Relaxed surfaces of Pd4SnSb (Pnma)

Miller indices refer to the conventional cell with roughly a = 7.5 Å, b = 3.3 Å, c = 17.3 Å. A slab's termination, or an adsorbate's site, needn't be the most stable one. Unless it was free, the lattice is the bulk crystal's, which may come from another functional.

A (111) slab (64 Pd, 16 Sb and 16 Sn atoms), relaxed in r2SCAN:
96
Lattice="8.0759 0 0 1.29 17.4929 0 0 0 26.1195" pbc="T T F"
Sb 3.691 16.788 7.687
Pd 5.274 14.72 7.797
Pd 0.673 7.911 7.917
Pd 2.412 14.545 7.867
Sn 3.815 12.364 8.008
Sn 7.855 14.398 8.092
Sb 7.471 10.134 8.254
Pd 4.103 1.154 8.386
Sn 7.224 5.763 8.379
Sb 3.267 7.861 8.435
Pd 5.896 8.076 8.359
Pd 1.263 1.437 8.582
Pd 1.178 12.051 8.601
Sb 6.69 1.512 8.742
Sn 2.796 3.464 9.049
Pd 4.611 5.508 8.995
Pd 6.264 12.33 8.996
Pd 9.101 16.604 9.083
Pd 1.675 5.826 9.411
Pd 4.273 10.174 9.552
Pd 6.33 16.405 9.757
Pd 7.945 3.638 9.883
Pd 1.47 9.562 10.002
Pd 4.095 14.192 10.222
Pd 5.08 2.981 10.356
Pd 1.206 14.111 10.462
Pd 7.558 7.486 10.58
Pd 2.92 0.958 10.928
Pd 4.567 7.538 10.9
Pd 8.017 1.003 11.135
Sn 2.432 11.838 11.115
Sn 6.622 14.068 11.102
Sb 2.752 16.251 11.212
Pd 7.864 11.598 11.258
Sn 5.907 5.25 11.497
Sb 6.174 9.591 11.463
Pd 3.238 4.911 11.598
Sb 1.995 7.416 11.565
Pd 4.981 12 11.719
Sb 5.405 0.749 11.769
Pd 8.147 16.045 12.036
Sn 1.478 2.945 12.107
Pd 8.447 5.397 12.219
Pd 3.316 9.634 12.38
Pd 5.119 16.01 12.568
Pd 6.795 3.014 12.746
Pd 8.518 9.224 12.871
Pd 2.869 13.921 12.881
Pd 3.917 2.571 13.239
Pd 6.344 7.268 13.248
Pd 8.067 13.478 13.373
Pd 1.666 0.482 13.552
Pd 3.47 6.858 13.739
Pd 6.415 11.095 13.901
Sn 5.308 13.547 14.012
Pd 6.714 0.448 14.084
Pd 1.805 4.492 14.4
Sb 1.381 15.743 14.35
Pd 3.548 11.581 14.522
Sb 4.791 9.076 14.555
Sn 0.879 11.242 14.623
Sb 0.611 6.901 14.657
Sb 4.033 0.241 14.907
Pd 6.998 4.894 14.861
Sn 8.24 2.424 15.018
Sn 4.354 4.654 15.004
Pd 6.845 15.489 14.984
Pd 2.219 8.954 15.22
Pd 3.866 15.534 15.192
Pd 7.304 9.006 15.539
Pd 5.58 2.381 15.658
Pd 1.706 13.511 15.764
Pd 2.691 2.3 15.897
Pd 5.315 6.93 16.118
Pd 6.917 12.854 16.237
Pd 0.456 0.087 16.362
Pd 2.512 6.318 16.567
Pd 5.111 10.667 16.709
Pd 7.05 17.381 17.037
Pd 0.522 4.162 17.123
Pd 2.174 10.984 17.124
Sn 3.99 13.028 17.071
Sb 8.172 14.98 17.378
Pd 5.608 4.441 17.518
Pd 5.523 15.055 17.538
Sb 3.519 8.631 17.684
Sn 7.638 10.729 17.741
Pd 2.683 15.338 17.734
Pd 0.889 8.416 17.761
Sb 7.391 6.358 17.865
Sn 7.007 2.094 18.028
Sn 2.971 4.128 18.112
Pd 6.113 8.581 18.202
Pd 1.512 1.772 18.323
Pd 4.374 1.947 18.252
Sb 4.385 17.197 18.432

A (111) slab (64 Pd, 16 Sb and 16 Sn atoms), relaxed in r2SCAN:
96
Lattice="8.0759 0 0 1.29 17.4929 0 0 0 25.7691" pbc="T T F"
Pd 7.368 4.107 7.564
Pd 3.772 14.978 7.708
Sn 0.665 6.315 7.934
Pd 2.031 8.704 7.901
Sn 9.108 15.039 7.922
Pd 7.26 8.443 8.02
Pd 5.516 1.827 8.071
Sb 5.276 17.161 8.076
Sb 4.633 8.423 8.225
Pd 2.095 12.666 8.246
Sb 8.477 10.727 8.264
Pd 2.651 1.913 8.41
Sb 8.093 1.814 8.518
Pd 7.308 13.126 8.641
Sn 4.161 4.023 8.727
Pd 5.906 6.057 8.702
Sn 4.616 12.761 8.88
Pd 2.486 17.007 8.999
Pd 3.031 6.386 9.17
Pd 5.951 10.56 9.323
Pd 7.713 16.919 9.4
Pd 1.298 4.163 9.649
Pd 3.127 10.443 9.819
Pd 5.552 15.097 9.89
Pd 6.437 3.458 10.161
Pd 0.829 8.058 10.393
Pd 2.674 14.441 10.368
Pd 4.284 1.31 10.664
Pd 5.942 8.006 10.691
Pd 8.942 12.006 10.77
Sn 7.469 5.779 10.938
Sn 7.943 14.519 10.895
Pd 1.257 1.546 10.97
Sb 3.341 8.062 11.227
Sb 3.997 16.737 11.233
Pd 4.678 5.436 11.37
Pd 6.003 12.608 11.422
Sb 7.42 10.034 11.52
Sb 6.76 1.259 11.568
Sn 2.82 3.482 11.848
Pd 1.327 16.514 11.819
Sn 3.27 12.242 11.918
Pd 1.83 5.931 12.058
Pd 4.768 10.087 12.25
Pd 6.467 16.454 12.393
Pd 8.082 3.639 12.624
Pd 1.772 9.889 12.683
Pd 4.205 14.553 12.843
Pd 5.161 2.94 12.926
Pd 7.594 7.604 13.086
Pd 1.284 13.854 13.145
Pd 2.899 1.038 13.376
Pd 4.598 7.406 13.519
Pd 7.536 11.562 13.711
Pd 8.039 0.979 13.95
Sn 6.096 5.251 13.851
Sn 6.546 14.011 13.921
Sb 1.945 7.459 14.249
Sb 2.606 16.234 14.201
Pd 3.363 4.885 14.347
Pd 4.688 12.057 14.399
Sb 5.369 0.755 14.536
Sb 6.025 9.431 14.542
Sn 1.897 11.714 14.831
Pd 8.109 15.947 14.799
Sn 1.423 2.974 14.874
Pd 0.424 5.487 14.999
Pd 3.424 9.487 15.078
Pd 5.082 16.183 15.105
Pd 6.692 3.052 15.401
Pd 8.537 9.435 15.376
Pd 2.929 14.035 15.608
Pd 3.814 2.396 15.879
Pd 6.239 7.05 15.95
Pd 8.068 13.33 16.12
Pd 1.653 0.574 16.369
Pd 3.415 6.933 16.446
Pd 6.335 11.107 16.599
Pd 6.88 0.486 16.77
Sn 4.75 4.732 16.889
Sn 5.204 13.47 17.042
Pd 2.058 4.367 17.128
Pd 3.46 11.436 17.067
Sb 1.273 15.679 17.251
Pd 6.715 15.58 17.359
Pd 7.271 4.827 17.524
Sb 0.889 6.766 17.505
Sb 4.733 9.07 17.544
Sb 4.09 0.332 17.693
Pd 2.106 9.05 17.749
Pd 3.85 15.666 17.698
Sn 0.258 2.454 17.847
Sn 8.701 11.178 17.836
Pd 7.335 8.789 17.868
Pd 5.594 2.515 18.061
Pd 1.997 13.386 18.205

A (110) slab (64 Pd, 16 Sb and 16 Sn atoms), relaxed in r2SCAN:
96
Lattice="8.0759 0 0 0 17.2409 0 0 0 26.7868" pbc="T T F"
Sb 2.662 16.176 7.066
Pd 4.013 1.008 7.802
Pd 4.007 14.106 7.853
Sb 6.63 1.41 8.022
Pd 1.151 0.825 8.119
Sn 6.615 13.723 8.063
Pd 1.136 14.295 8.116
Sn 2.503 11.943 8.431
Sn 2.504 3.167 8.496
Pd 7.104 16.202 8.941
Pd 7.584 7.5 9.036
Pd 8.012 3.464 9.14
Pd 8.045 11.656 9.112
Pd 4.994 11.967 9.332
Pd 5.012 3.051 9.388
Pd 4.692 7.61 9.476
Sb 6.232 9.691 9.453
Sn 6.115 5.411 9.643
Sb 2.071 7.517 9.559
Pd 4.406 16.189 9.589
Sb 1.38 16.174 10.219
Pd 3.27 5.156 10.278
Pd 3.153 9.951 10.285
Pd 2.738 1.186 10.403
Pd 2.726 13.901 10.393
Pd 7.898 1.127 10.715
Pd 7.912 13.985 10.694
Pd 0.426 9.327 10.941
Pd 0.474 5.729 10.961
Sb 5.273 1.07 11.127
Sn 5.264 14.003 11.08
Pd 6.531 11.474 11.646
Sn 1.153 3.262 11.683
Pd 6.537 3.582 11.718
Sn 1.143 11.814 11.654
Pd 6.332 7.511 11.78
Pd 6.552 16.16 11.807
Pd 3.197 7.535 12.01
Pd 3.729 12.073 12.207
Pd 3.725 2.97 12.268
Pd 3.666 16.172 12.358
Sb 4.811 9.618 12.536
Sn 4.769 5.44 12.652
Sb 0.665 7.52 12.987
Pd 1.63 14.07 13.042
Pd 1.624 0.998 13.067
Pd 2.104 9.901 13.306
Pd 2.111 5.147 13.361
Pd 6.778 13.767 13.425
Pd 6.785 1.281 13.481
Pd 7.258 5.449 13.745
Pd 7.264 9.618 13.72
Sb 0.148 16.141 13.8
Sn 4.12 14.06 14.135
Sb 4.078 0.998 14.25
Pd 5.223 7.552 14.429
Pd 5.164 11.591 14.519
Pd 5.159 3.453 14.58
Pd 5.692 16.156 14.776
Pd 2.337 7.539 14.98
Pd 2.557 16.132 15.007
Pd 2.357 2.853 15.141
Sn 7.746 3.193 15.133
Sn 7.736 11.882 15.104
Pd 2.352 12.203 15.069
Sn 3.624 5.382 15.706
Sb 3.615 9.69 15.66
Pd 0.387 0.706 15.846
Pd 0.339 14.349 15.826
Pd 0.977 5.365 16.092
Pd 0.991 9.747 16.072
Pd 6.163 5.28 16.394
Pd 6.15 9.806 16.383
Pd 5.736 1.33 16.502
Pd 5.619 13.776 16.509
Sb 7.509 7.553 16.568
Sn 2.773 14.031 17.144
Pd 4.483 7.569 17.198
Sb 6.818 16.137 17.228
Sb 2.657 1.071 17.334
Pd 4.197 16.23 17.31
Pd 3.877 11.672 17.399
Pd 3.895 3.346 17.455
Pd 0.876 12.084 17.646
Pd 0.843 3.035 17.675
Pd 1.785 7.582 17.846
Pd 1.304 16.12 17.751
Sn 6.385 11.788 18.291
Sn 6.386 3.322 18.355
Sn 2.274 5.102 18.723
Pd 7.753 5.675 18.671
Pd 7.738 9.445 18.667
Sb 2.259 10.03 18.765
Pd 4.881 5.486 18.934
Pd 4.875 9.629 18.985
Sb 6.227 7.556 19.721

A (011) slab (64 Pd, 16 Sb and 16 Sn atoms), relaxed in r2SCAN:
96
Lattice="7.4028 0 0 0 17.5404 0 0 0 26.6711" pbc="T T F"
Pd 3.231 5.762 7.521
Sb 1.922 8.045 7.481
Pd 0.47 14.532 7.521
Sb 1.779 16.816 7.481
Pd 6.754 8.118 8.023
Pd 4.35 16.888 8.023
Pd 0.498 1.425 8.222
Pd 3.203 10.195 8.222
Sn 1.877 3.609 8.283
Sn 1.824 12.379 8.283
Sn 5.707 5.679 8.471
Sn 5.397 14.449 8.471
Pd 4.458 3.394 8.597
Pd 6.646 12.165 8.597
Pd 0.852 5.98 8.97
Pd 2.849 14.75 8.97
Pd 4.129 7.73 9.25
Pd 6.975 16.5 9.25
Sb 5.568 1.215 9.399
Sb 5.536 9.985 9.399
Pd 2.847 1.174 9.656
Pd 0.855 9.944 9.656
Pd 7.032 3.591 9.96
Pd 4.072 12.362 9.96
Pd 3.239 5.198 10.407
Pd 0.463 13.968 10.407
Sb 1.878 7.647 10.748
Sb 1.823 16.418 10.748
Pd 6.557 7.588 10.874
Pd 4.548 16.358 10.874
Pd 0.28 1.009 11.184
Pd 3.421 9.779 11.184
Pd 4.563 2.693 11.455
Pd 6.541 11.464 11.455
Sn 1.916 3.056 11.56
Sn 1.786 11.827 11.56
Sn 5.608 5.114 11.824
Sn 5.496 13.884 11.824
Pd 0.82 5.441 12.004
Pd 2.882 14.211 12.004
Pd 4.061 7.184 12.366
Pd 7.044 15.954 12.366
Sb 5.537 0.588 12.734
Sb 5.568 9.358 12.734
Pd 2.835 0.626 12.756
Pd 0.867 9.396 12.756
Pd 6.986 3.036 13.194
Pd 4.118 11.806 13.194
Pd 3.285 4.547 13.477
Pd 0.416 13.317 13.477
Sb 1.835 6.995 13.937
Pd 6.536 6.957 13.915
Pd 4.568 15.727 13.915
Sb 1.866 15.765 13.937
Pd 0.359 0.398 14.305
Pd 3.342 9.168 14.305
Pd 4.521 2.141 14.667
Pd 6.583 10.911 14.667
Sn 1.907 2.469 14.847
Sn 1.795 11.239 14.847
Sn 5.617 4.526 15.111
Sn 5.487 13.296 15.111
Pd 0.862 4.889 15.216
Pd 2.84 13.659 15.216
Pd 3.982 6.573 15.487
Pd 7.123 15.343 15.487
Pd 0.846 8.764 15.797
Pd 2.855 17.535 15.797
Sb 5.525 8.705 15.924
Sb 5.58 17.475 15.924
Pd 6.94 2.384 16.264
Pd 4.164 11.154 16.264
Pd 3.331 3.991 16.711
Pd 0.37 12.761 16.711
Pd 6.548 6.408 17.015
Pd 4.556 15.179 17.015
Sb 1.867 6.367 17.272
Sb 1.835 15.137 17.272
Pd 3.274 8.623 17.421
Pd 0.428 17.393 17.421
Pd 4.553 1.602 17.701
Pd 6.551 10.372 17.701
Pd 0.757 4.188 18.074
Pd 2.945 12.958 18.074
Sn 2.006 1.903 18.2
Sn 1.695 10.673 18.2
Sn 5.579 3.973 18.388
Pd 4.2 6.157 18.449
Sn 5.526 12.744 18.388
Pd 6.905 14.928 18.449
Pd 0.649 8.235 18.648
Pd 3.053 17.005 18.648
Pd 6.933 1.82 19.15
Sb 5.481 8.307 19.19
Pd 4.171 10.591 19.15
Sb 5.624 17.077 19.19

A (001) slab (16 Pd, 4 Sb and 4 Sn atoms), relaxed in r2SCAN:
24
Lattice="3.2277 0 0 0 7.4028 0 0 0 29.4366" pbc="T T F"
Sb 2.421 5.517 7.106
Pd 0.807 0.255 7.282
Pd 2.421 2.742 7.424
Pd 0.807 4.53 9.026
Sn 0.807 1.864 9.37
Pd 2.421 6.922 9.613
Pd 2.421 3.251 11.236
Sn 0.807 5.571 11.434
Pd 0.807 0.772 11.784
Pd 0.807 4.068 13.582
Sb 2.421 1.846 13.651
Pd 2.421 6.541 13.695
Pd 0.807 0.862 15.741
Sb 0.807 5.557 15.785
Pd 2.421 3.335 15.855
Pd 2.421 6.631 17.653
Sn 2.421 1.831 18.002
Pd 0.807 4.152 18.201
Pd 0.807 0.481 19.823
Sn 2.421 5.539 20.067
Pd 2.421 2.873 20.411
Pd 0.807 4.661 22.013
Pd 2.421 7.148 22.154
Sb 0.807 1.886 22.331

A (012) slab (64 Pd, 16 Sb and 16 Sn atoms), relaxed in r2SCAN with the first 36 atoms held:
96
Lattice="7.4028 0 0 0 18.4098 0 0 0 27.3123" pbc="T T F"
Pd 0.425 14.852 11.674
Pd 2.861 1.259 11.754
Sb 5.564 1.278 11.761
Sn 5.606 5.858 11.753
Pd 3.325 10.562 11.791
Pd 0.813 6.173 11.871
Pd 6.59 12.237 12.418
Pd 4.077 7.848 12.498
Sn 1.797 12.552 12.536
Sb 1.838 17.132 12.528
Pd 4.542 17.151 12.535
Pd 6.977 3.558 12.615
Pd 3.276 5.081 13.186
Pd 0.376 0.791 13.303
Pd 0.841 9.898 13.266
Sb 5.54 9.917 13.273
Sn 5.498 14.497 13.264
Pd 2.889 14.812 13.382
Pd 4.514 2.466 13.93
Sn 1.904 2.781 14.048
Sb 1.863 7.361 14.039
Pd 6.562 7.38 14.046
Pd 7.027 16.487 14.01
Pd 4.127 12.197 14.127
Pd 0.425 13.72 14.697
Pd 2.861 0.127 14.777
Sb 5.564 0.146 14.784
Sn 5.606 4.726 14.776
Pd 3.325 9.43 14.814
Pd 0.813 5.041 14.894
Pd 6.59 11.105 15.441
Pd 4.077 6.716 15.521
Pd 6.977 2.426 15.638
Sn 1.797 11.42 15.559
Sb 1.838 16 15.551
Pd 4.542 16.019 15.558
Pd 3.198 7.169 7.551
Pd 0.462 2.657 7.657
Sn 1.836 4.852 7.882
Sb 1.913 9.464 7.905
Pd 4.43 4.653 8.211
Pd 6.803 0.05 8.34
Sb 5.46 2.296 8.548
Pd 6.75 9.44 8.457
Sn 5.659 6.944 8.561
Pd 2.854 2.332 8.919
Pd 0.485 15.949 8.946
Pd 0.828 7.107 8.976
Pd 3.159 11.517 8.983
Sb 1.858 18.257 9.172
Sn 1.832 13.696 9.42
Pd 4.109 8.915 9.539
Pd 6.99 4.608 9.609
Pd 6.623 13.409 9.633
Pd 4.436 18.307 9.73
Sn 5.432 15.737 9.931
Sb 5.511 11.122 10.104
Pd 3.267 6.202 10.271
Pd 0.809 11.038 10.338
Pd 0.364 1.826 10.355
Pd 2.884 15.955 10.415
Pd 4.577 3.558 10.896
Sn 1.911 3.891 11.005
Sb 1.842 8.535 10.974
Pd 6.543 8.47 11.131
Pd 4.08 13.367 11.064
Pd 7.023 17.57 11.076
Pd 0.867 8.819 16.175
Pd 3.321 3.91 16.256
Sb 5.566 8.741 16.34
Sn 5.517 13.416 16.278
Pd 0.357 18.08 16.268
Pd 2.855 13.696 16.368
Pd 4.489 1.289 16.918
Pd 6.598 6.245 16.967
Pd 4.144 11.076 17.026
Pd 7.087 15.451 17.071
Sb 1.899 6.158 17.215
Sn 1.942 1.565 17.29
Pd 2.887 17.324 17.623
Pd 0.756 3.877 17.688
Pd 0.395 12.721 17.709
Pd 3.295 8.381 17.78
Sn 5.549 3.568 17.905
Sb 5.545 17.421 18.015
Pd 6.89 1.301 18.322
Pd 4.255 5.777 18.332
Pd 6.585 10.198 18.315
Pd 4.549 14.925 18.365
Sb 1.855 14.953 18.65
Pd 0.651 7.853 18.842
Sn 1.741 10.342 18.788
Pd 2.951 12.631 19.068
Sn 5.552 12.504 19.3
Sb 5.497 7.836 19.411
Pd 4.224 10.137 19.754
